Relaxed surfaces of BiScO4 (Cmmm)

Miller indices refer to the conventional cell with roughly a = 6.9 Å, b = 6.8 Å, c = 3.3 Å. A slab's termination, or an adsorbate's site, needn't be the most stable one. Unless it was free, the lattice is the bulk crystal's, which may come from another functional.

A (100) slab (4 Bi, 16 O and 4 Sc atoms), relaxed in r2SCAN:
24
Lattice="3.2824 0 0 0 6.735 0 0 0 28.1171" pbc="T T F"
O 1.641 0 7.367
Bi 0 0 8.651
O 0 2.102 8.737
O 0 4.633 8.737
Sc 1.641 3.367 8.99
O 1.641 0 10.108
O 1.641 3.367 11.014
Sc 1.641 0 12.181
O 0 1.314 12.304
O 0 5.421 12.304
Bi 0 3.367 12.409
O 1.641 3.367 13.746
O 1.641 0 14.371
Bi 0 0 15.708
O 0 2.053 15.813
O 0 4.682 15.813
Sc 1.641 3.367 15.936
O 1.641 0 17.103
O 1.641 3.367 18.01
Sc 1.641 0 19.127
O 0 1.266 19.38
O 0 5.469 19.38
Bi 0 3.367 19.466
O 1.641 3.367 20.75

A (131) slab (6 Bi, 24 O and 6 Sc atoms), relaxed in r2SCAN:
36
Lattice="5.8596 0 0 2.3324 7.3632 0 0 0 24.9478" pbc="T T F"
O 2.667 0.018 7.244
O 3.673 7.112 7.813
Bi 3.965 1.936 7.959
O 6.75 4.531 8.171
Sc 5.104 5.587 8.243
O 3.764 4.083 8.405
O 2.241 2.037 9.192
O 5.151 1.618 9.632
Bi 2.107 4.087 9.729
Sc 0.991 0.447 9.801
O 4.991 6.512 10.012
O 2.061 6.171 10.283
O 6.268 4.081 11.034
O 3.337 3.737 11.39
Sc 4.987 2.47 11.565
Bi 6.234 6.139 11.607
O 0.816 1.207 11.725
O 3.745 0.841 12.108
O 4.49 6.115 12.84
O 7.419 5.75 13.223
Bi 2.001 0.818 13.341
Sc 3.248 4.487 13.383
O 4.898 3.219 13.557
O 1.966 2.876 13.914
O 0.314 0.786 14.665
O 3.243 0.445 14.936
Sc 7.244 6.509 15.147
Bi 6.128 2.869 15.218
O 3.084 5.338 15.316
O 5.994 4.92 15.756
O 4.471 2.874 16.542
Sc 3.131 1.37 16.705
O 1.485 2.425 16.776
Bi 4.27 5.021 16.989
O 6.895 7.207 17.135
O 5.568 6.939 17.704
